Relaxed structures from a DFT study of hexafluoroacetylacetone (enol) adsorbed on fluorinated monoclinic HfO2(-111), with 18.3 F per nm²

They can include metastable forms and reference structures, such as a clean host or a free molecule. Learned potentials proposed many of the starting structures, and made any amorphous part.

A slab (C5F54H2Hf36O50), relaxed in r2SCAN+rVV10 with the first 48 atoms held:
147
Lattice="11.8704 0 0 -4.9449 11.0328 0 0 0 32" pbc="T T F"
F 9.338 1.95 5.002
F 3.736 5.632 5
F -1.868 9.308 5
F 0.893 5.012 5.549
F 6.496 1.331 5.55
F 7.156 8.689 5.55
F 2.478 2.905 5.79
F 8.741 6.584 5.793
F 3.136 10.257 5.793
F -0.059 2.375 5.91
F 6.208 6.051 5.912
F 0.603 9.726 5.913
F 7.902 3.656 6.112
F 2.297 7.333 6.113
F -3.308 11.009 6.113
F 10.588 0.273 6.436
F 4.982 3.952 6.436
F -0.624 7.63 6.437
O 4.238 0.622 6.831
Hf 9.644 2.478 6.787
O -1.368 4.301 6.831
Hf 4.039 6.155 6.787
O 4.898 7.978 6.832
Hf -1.566 9.832 6.787
Hf 6.326 0.195 7.047
Hf 0.721 3.875 7.045
Hf 6.986 7.552 7.046
Hf 3.796 2.488 7.232
Hf -1.809 6.166 7.234
Hf 4.457 9.844 7.234
F 8.348 0.873 7.5
F 2.743 4.551 7.499
F -2.862 8.229 7.502
Hf 0.484 0.349 7.714
Hf 6.749 4.027 7.713
Hf 1.143 7.705 7.713
F 1.806 2.053 7.871
O 5.873 2.157 7.941
F 8.072 5.729 7.873
O 0.267 5.835 7.941
F 2.467 9.407 7.875
O 6.533 9.512 7.942
O -0.677 2.062 8.205
O 5.588 5.74 8.205
O -0.017 9.419 8.206
O 8.494 3.226 8.455
O 2.889 6.904 8.455
O -2.716 10.583 8.455
O 3.814 2.91 9.173
O -1.791 6.596 9.165
O 4.473 10.264 9.192
O 6.618 0.212 9.512
O 0.998 3.881 9.476
O 7.257 7.566 9.492
O 0.209 0.25 9.822
O 6.481 3.921 9.818
O 0.873 7.611 9.816
Hf 5.491 1.98 10.112
Hf -0.095 5.648 10.084
Hf 6.152 9.339 10.134
O -1.403 4.102 10.247
O 4.204 0.424 10.255
Hf -0.289 2.318 10.29
Hf 5.973 5.989 10.287
O 4.872 7.773 10.293
Hf 0.378 9.68 10.3
O 9.628 1.685 10.534
Hf 8.538 3.474 10.494
O 4.023 5.361 10.505
Hf 2.921 7.139 10.507
O -1.568 9.042 10.543
Hf -2.677 10.825 10.51
Hf 2.758 3.807 10.725
Hf -2.857 7.484 10.703
Hf 8.377 0.11 10.756
O 1.766 1.854 10.97
O 8.024 5.525 10.976
O 2.434 9.197 10.994
O 1.633 5.577 11.329
O -3.953 9.263 11.346
O 7.25 1.901 11.38
O -1.177 6.52 11.626
O 4.45 2.876 11.66
O 5.092 10.209 11.72
O -0.255 2.616 12.322
O 5.974 6.16 12.344
O 0.443 10.008 12.337
O 2.618 0.048 12.609
O 8.863 3.706 12.601
O 3.269 7.343 12.594
O -3.237 7.272 12.824
O 2.358 3.639 12.859
F 0.794 7.437 12.913
O 3.042 10.955 12.927
F 0.152 0.09 12.966
Hf 1.475 1.783 13.046
Hf 7.732 5.436 13.072
Hf 2.151 9.098 13.071
F 6.417 3.692 13.156
F -0.115 4.916 13.324
F 6.209 8.502 13.291
F 5.496 1.327 13.442
Hf 7.623 1.917 13.595
Hf -1.182 6.957 13.565
Hf 4.379 3.308 13.668
Hf 1.915 5.628 13.73
Hf -3.622 9.241 13.711
Hf 5.158 10.645 13.738
O 9.663 1.512 13.809
O -1.524 8.851 13.824
Hf -1.403 3.346 14.047
O 3.967 5.207 13.971
Hf 4.857 6.992 14.025
Hf -0.737 10.699 14.039
F 3.957 9.06 14.274
F 3.174 1.796 14.374
F -2.36 5.462 14.36
F 0.33 2.168 14.66
F 6.622 5.886 14.691
F 1.007 9.508 14.669
F 8.349 3.332 14.906
F 2.639 7.135 14.898
F -2.77 10.646 14.946
F 0.131 6.581 15.016
F 6.691 10.034 14.96
F 7.239 0.982 15.242
F 1.742 4.484 15.234
F 8.261 8.023 15.192
F 5.323 3.114 15.324
F 4.552 0.159 15.832
F 5.128 7.512 15.836
F -1.112 3.784 15.859
O 4.588 10.916 15.94
H 2.363 10.767 16.419
F -0.015 0.867 16.858
O 2.013 10.061 17.013
C 4.957 10.555 17.078
F 7.173 9.878 17.614
C 6.366 10.943 17.595
C 2.859 9.542 17.841
F 1.618 7.57 18.011
C 4.194 9.801 17.987
C 2.151 8.543 18.754
H 4.696 9.386 18.848
F 11.202 0.364 18.855
F 1.17 9.147 19.431
F 2.994 7.995 19.631

A slab (C5F54H2Hf36O50), relaxed in r2SCAN+rVV10 with the first 48 atoms held:
147
Lattice="11.8704 0 0 -4.9449 11.0328 0 0 0 32" pbc="T T F"
F 9.338 1.95 5.002
F 3.736 5.632 5
F -1.868 9.308 5
F 0.893 5.012 5.549
F 6.496 1.331 5.55
F 7.156 8.689 5.55
F 2.478 2.905 5.79
F 8.741 6.584 5.793
F 3.136 10.257 5.793
F -0.059 2.375 5.91
F 6.208 6.051 5.912
F 0.603 9.726 5.913
F 7.902 3.656 6.112
F 2.297 7.333 6.113
F -3.308 11.009 6.113
F 10.588 0.273 6.436
F 4.982 3.952 6.436
F -0.624 7.63 6.437
O 4.238 0.622 6.831
Hf 9.644 2.478 6.787
O -1.368 4.301 6.831
Hf 4.039 6.155 6.787
O 4.898 7.978 6.832
Hf -1.566 9.832 6.787
Hf 6.326 0.195 7.047
Hf 0.721 3.875 7.045
Hf 6.986 7.552 7.046
Hf 3.796 2.488 7.232
Hf -1.809 6.166 7.234
Hf 4.457 9.844 7.234
F 8.348 0.873 7.5
F 2.743 4.551 7.499
F -2.862 8.229 7.502
Hf 0.484 0.349 7.714
Hf 6.749 4.027 7.713
Hf 1.143 7.705 7.713
F 1.806 2.053 7.871
O 5.873 2.157 7.941
F 8.072 5.729 7.873
O 0.267 5.835 7.941
F 2.467 9.407 7.875
O 6.533 9.512 7.942
O -0.677 2.062 8.205
O 5.588 5.74 8.205
O -0.017 9.419 8.206
O 8.494 3.226 8.455
O 2.889 6.904 8.455
O -2.716 10.583 8.455
O 3.811 2.908 9.19
O -1.791 6.588 9.174
O 4.475 10.274 9.165
O 6.597 0.212 9.492
O 1.012 3.89 9.511
O 7.263 7.558 9.477
O 0.213 0.255 9.816
O 6.474 3.928 9.822
O 0.875 7.598 9.818
Hf 5.492 1.984 10.132
Hf -0.114 5.657 10.113
Hf 6.17 9.325 10.085
O 4.862 7.779 10.248
O 4.212 0.418 10.294
Hf -0.282 2.325 10.299
O -1.401 4.101 10.255
Hf 5.976 5.995 10.29
Hf 0.367 9.667 10.287
O 9.642 1.687 10.543
Hf 8.532 3.469 10.51
O 4.022 5.363 10.533
Hf 2.932 7.152 10.493
O -1.582 9.039 10.505
Hf -2.684 10.816 10.508
Hf 8.353 0.129 10.703
Hf -2.848 7.485 10.726
Hf 2.772 3.788 10.755
O 1.773 1.843 10.993
O 8.031 5.531 10.97
O 2.418 9.203 10.976
O 7.257 1.908 11.346
O -3.972 9.254 11.33
O 1.645 5.578 11.38
O 5.088 10.198 11.627
O 4.431 2.854 11.719
O -1.155 6.554 11.661
O -0.218 2.652 12.336
O 6.009 6.293 12.322
O 0.368 9.837 12.344
O 8.883 3.725 12.609
O 3.257 7.383 12.601
O -2.337 11.021 12.595
O 3.028 10.95 12.824
F 0.134 0.082 12.913
O 2.381 3.6 12.927
O -3.248 7.315 12.859
F 6.416 3.767 12.966
Hf 7.739 5.46 13.047
Hf 1.49 1.743 13.07
Hf 2.127 9.113 13.072
F 0.811 7.369 13.158
F 5.548 1.147 13.289
F 6.15 8.594 13.324
F -0.109 5.005 13.442
Hf 2.018 5.595 13.594
Hf 5.082 10.635 13.565
Hf 7.587 1.886 13.711
Hf 4.496 3.289 13.737
Hf -1.227 6.985 13.668
Hf -3.691 9.305 13.73
O 9.685 1.496 13.824
O 4.057 5.189 13.811
Hf -1.398 3.344 14.039
Hf 4.862 7.023 14.048
O -1.639 8.884 13.97
Hf -0.748 10.669 14.024
F 3.296 1.705 14.273
F -2.432 5.473 14.374
F 3.905 9.14 14.36
F 0.347 2.153 14.668
F 6.594 5.844 14.661
F 1.017 9.563 14.691
F 8.437 3.291 14.945
F 2.744 7.01 14.906
F -2.966 10.812 14.899
F 6.028 2.677 14.96
F 6.396 10.258 15.016
F 7.6 0.667 15.192
F 1.631 4.663 15.241
F 8.007 8.161 15.235
F -0.284 6.792 15.326
F 4.468 0.157 15.836
F -1.055 3.835 15.832
O 3.922 3.559 15.941
F 5.154 7.462 15.859
H 1.698 3.416 16.421
F 6.246 4.532 16.864
O 1.344 2.711 17.013
C 4.29 3.189 17.077
F 6.503 2.507 17.616
C 5.699 3.574 17.597
C 2.189 2.18 17.835
F 0.941 0.211 17.987
C 3.525 2.43 17.98
C 1.477 1.175 18.739
H 4.028 2.005 18.837
F 5.588 4.025 18.858
F 0.498 1.776 19.42
F 2.318 0.617 19.612

A slab (C5F54H2Hf36O50), relaxed in r2SCAN+rVV10 with the first 48 atoms held:
147
Lattice="11.8704 0 0 -4.9449 11.0328 0 0 0 32" pbc="T T F"
F 9.338 1.95 5.002
F 3.736 5.632 5
F -1.868 9.308 5
F 0.893 5.012 5.549
F 6.496 1.331 5.55
F 7.156 8.689 5.55
F 2.478 2.905 5.79
F 8.741 6.584 5.793
F 3.136 10.257 5.793
F -0.059 2.375 5.91
F 6.208 6.051 5.912
F 0.603 9.726 5.913
F 7.902 3.656 6.112
F 2.297 7.333 6.113
F -3.308 11.009 6.113
F 10.588 0.273 6.436
F 4.982 3.952 6.436
F -0.624 7.63 6.437
O 4.238 0.622 6.831
Hf 9.644 2.478 6.787
O -1.368 4.301 6.831
Hf 4.039 6.155 6.787
O 4.898 7.978 6.832
Hf -1.566 9.832 6.787
Hf 6.326 0.195 7.047
Hf 0.721 3.875 7.045
Hf 6.986 7.552 7.046
Hf 3.796 2.488 7.232
Hf -1.809 6.166 7.234
Hf 4.457 9.844 7.234
F 8.348 0.873 7.5
F 2.743 4.551 7.499
F -2.862 8.229 7.502
Hf 0.484 0.349 7.714
Hf 6.749 4.027 7.713
Hf 1.143 7.705 7.713
F 1.806 2.053 7.871
O 5.873 2.157 7.941
F 8.072 5.729 7.873
O 0.267 5.835 7.941
F 2.467 9.407 7.875
O 6.533 9.512 7.942
O -0.677 2.062 8.205
O 5.588 5.74 8.205
O -0.017 9.419 8.206
O 8.494 3.226 8.455
O 2.889 6.904 8.455
O -2.716 10.583 8.455
O 3.814 2.91 9.173
O -1.791 6.596 9.165
O 4.472 10.264 9.192
O 6.617 0.212 9.512
O 0.998 3.881 9.476
O 7.257 7.566 9.492
O 0.208 0.25 9.822
O 6.481 3.92 9.818
O 0.873 7.611 9.816
Hf 5.491 1.98 10.112
Hf -0.096 5.648 10.085
Hf 6.152 9.339 10.134
O -1.403 4.102 10.248
O 4.204 0.424 10.255
Hf -0.29 2.318 10.29
Hf 5.972 5.989 10.287
O 4.872 7.773 10.294
Hf 0.378 9.68 10.3
O 9.628 1.685 10.534
Hf 8.537 3.474 10.493
O 4.023 5.361 10.505
Hf 2.921 7.139 10.508
O -1.568 9.042 10.543
Hf -2.678 10.825 10.51
Hf 2.758 3.807 10.725
Hf -2.857 7.484 10.703
Hf 8.377 0.11 10.757
O 1.766 1.854 10.97
O 8.024 5.525 10.977
O 2.433 9.198 10.994
O 1.633 5.577 11.329
O -3.954 9.263 11.346
O 7.25 1.901 11.38
O -1.177 6.52 11.627
O 4.45 2.876 11.66
O 5.091 10.209 11.72
O -0.256 2.615 12.322
O 5.973 6.159 12.344
O 0.442 10.007 12.337
O 2.617 0.048 12.609
O 8.862 3.705 12.601
O 3.268 7.342 12.594
O -3.237 7.272 12.824
O 2.357 3.638 12.859
F 0.793 7.437 12.913
O 3.04 10.955 12.929
F 0.151 0.09 12.968
Hf 1.474 1.783 13.047
Hf 7.731 5.435 13.073
Hf 2.15 9.098 13.071
F 6.416 3.692 13.157
F -0.115 4.916 13.324
F 6.209 8.502 13.29
F 5.496 1.328 13.441
Hf 7.622 1.918 13.594
Hf -1.183 6.958 13.565
Hf 4.378 3.308 13.668
Hf 1.914 5.628 13.729
Hf -3.624 9.241 13.712
Hf 5.156 10.645 13.739
O 9.662 1.512 13.812
O -1.525 8.851 13.825
Hf -1.404 3.346 14.047
O 3.966 5.207 13.97
Hf 4.857 6.991 14.024
Hf -0.738 10.7 14.039
F 3.957 9.058 14.271
F 3.173 1.796 14.374
F -2.361 5.462 14.36
F 0.329 2.167 14.661
F 6.622 5.886 14.692
F 1.008 9.509 14.67
F 8.348 3.333 14.905
F 2.638 7.135 14.899
F -2.773 10.647 14.945
F 0.129 6.582 15.017
F 6.687 10.033 14.962
F 7.235 0.988 15.243
F 1.742 4.484 15.234
F 8.26 8.023 15.193
F 5.32 3.115 15.325
F 4.55 0.16 15.831
F 5.126 7.511 15.837
F -1.113 3.783 15.859
O 4.577 10.911 15.939
H 2.343 10.786 16.424
F -0.026 0.859 16.862
O 1.988 10.09 17.026
C 4.941 10.555 17.081
F 7.154 9.868 17.616
C 6.352 10.936 17.598
C 2.832 9.569 17.855
F 1.586 7.602 18.041
C 4.17 9.814 17.995
C 2.117 8.582 18.776
F 11.191 0.357 18.859
H 4.669 9.399 18.858
F 1.135 9.195 19.441
F 2.955 8.042 19.663

A slab (C5F54H2Hf36O50), relaxed in r2SCAN+rVV10 with the first 48 atoms held:
147
Lattice="11.8704 0 0 -4.9449 11.0328 0 0 0 32" pbc="T T F"
F 9.338 1.95 5.002
F 3.736 5.632 5
F -1.868 9.308 5
F 0.893 5.012 5.549
F 6.496 1.331 5.55
F 7.156 8.689 5.55
F 2.478 2.905 5.79
F 8.741 6.584 5.793
F 3.136 10.257 5.793
F -0.059 2.375 5.91
F 6.208 6.051 5.912
F 0.603 9.726 5.913
F 7.902 3.656 6.112
F 2.297 7.333 6.113
F -3.308 11.009 6.113
F 10.588 0.273 6.436
F 4.982 3.952 6.436
F -0.624 7.63 6.437
O 4.238 0.622 6.831
Hf 9.644 2.478 6.787
O -1.368 4.301 6.831
Hf 4.039 6.155 6.787
O 4.898 7.978 6.832
Hf -1.566 9.832 6.787
Hf 6.326 0.195 7.047
Hf 0.721 3.875 7.045
Hf 6.986 7.552 7.046
Hf 3.796 2.488 7.232
Hf -1.809 6.166 7.234
Hf 4.457 9.844 7.234
F 8.348 0.873 7.5
F 2.743 4.551 7.499
F -2.862 8.229 7.502
Hf 0.484 0.349 7.714
Hf 6.749 4.027 7.713
Hf 1.143 7.705 7.713
F 1.806 2.053 7.871
O 5.873 2.157 7.941
F 8.072 5.729 7.873
O 0.267 5.835 7.941
F 2.467 9.407 7.875
O 6.533 9.512 7.942
O -0.677 2.062 8.205
O 5.588 5.74 8.205
O -0.017 9.419 8.206
O 8.494 3.226 8.455
O 2.889 6.904 8.455
O -2.716 10.583 8.455
O 3.814 2.91 9.17
O -1.796 6.59 9.172
O 4.471 10.268 9.173
O 6.603 0.2 9.481
O 0.997 3.884 9.48
O 7.258 7.556 9.48
O 0.209 0.249 9.815
O 6.476 3.928 9.816
O 0.872 7.605 9.816
Hf 5.507 1.969 10.091
Hf -0.107 5.65 10.088
Hf 6.164 9.328 10.09
O 4.21 0.418 10.268
Hf -0.293 2.311 10.296
O -1.395 4.097 10.267
Hf 5.972 5.987 10.3
O 4.869 7.775 10.274
Hf 0.367 9.666 10.299
O 9.633 1.684 10.536
Hf 8.528 3.47 10.516
O 4.023 5.362 10.534
Hf 2.926 7.151 10.508
O -1.58 9.038 10.534
Hf -2.681 10.824 10.515
Hf 8.344 0.131 10.719
Hf 2.744 3.801 10.709
Hf -2.871 7.487 10.718
O 1.758 1.848 10.98
O 8.024 5.528 10.99
O 2.423 9.204 10.991
O 7.247 1.902 11.331
O 1.638 5.58 11.34
O -3.967 9.257 11.332
O 4.439 2.86 11.642
O -1.181 6.544 11.636
O 5.092 10.217 11.642
O -0.262 2.554 12.35
O 6 6.232 12.354
O 0.398 9.915 12.351
O 2.648 0.052 12.608
O 8.919 3.729 12.608
O 3.292 7.383 12.612
O 2.375 3.614 12.83
F 0.171 0.047 12.947
F 6.438 3.729 12.935
O -3.245 7.295 12.86
F 0.819 7.417 12.921
O 3.027 10.974 12.86
Hf 1.491 1.759 13.081
Hf 7.752 5.434 13.09
Hf 2.144 9.117 13.086
F 5.498 1.209 13.316
F -0.124 4.901 13.29
F 6.154 8.566 13.323
Hf 4.45 3.274 13.584
Hf -1.168 6.958 13.574
Hf 5.105 10.635 13.58
Hf 1.928 5.59 13.675
Hf 7.521 1.896 13.778
Hf -3.69 9.25 13.774
O 4.008 5.144 13.946
O -1.604 8.829 13.946
O 9.616 1.474 13.962
Hf -1.404 3.301 14.034
Hf 4.851 6.971 14.047
Hf -0.753 10.654 14.045
F 3.242 1.825 14.373
F -2.357 5.503 14.385
F 3.907 9.169 14.371
F 0.334 2.107 14.689
F 6.595 5.798 14.697
F 0.992 9.475 14.691
F 8.337 3.38 14.916
F 2.714 7.028 14.909
F -2.878 10.725 14.922
F 5.817 2.847 14.999
F 0.187 6.54 14.989
F 6.436 10.215 15.02
F 1.708 4.411 15.15
F 7.381 0.737 15.261
F 8.023 8.1 15.262
F 4.532 0.187 15.81
F -1.073 3.827 15.822
F 5.17 7.518 15.825
F 3.715 3.441 16.745
F -0.799 8.436 16.886
F -1.495 6.424 17.283
F 1.782 2.833 17.531
C 2.808 3.656 17.728
C 2.38 5.114 17.742
O 3.4 5.927 17.669
C 0.816 6.904 17.727
H 3.004 6.859 17.666
C -0.652 7.382 17.703
O 1.69 7.776 17.677
H 0.279 4.778 17.796
C 1.075 5.505 17.809
F 3.398 3.334 18.882
F -1.027 7.754 18.931
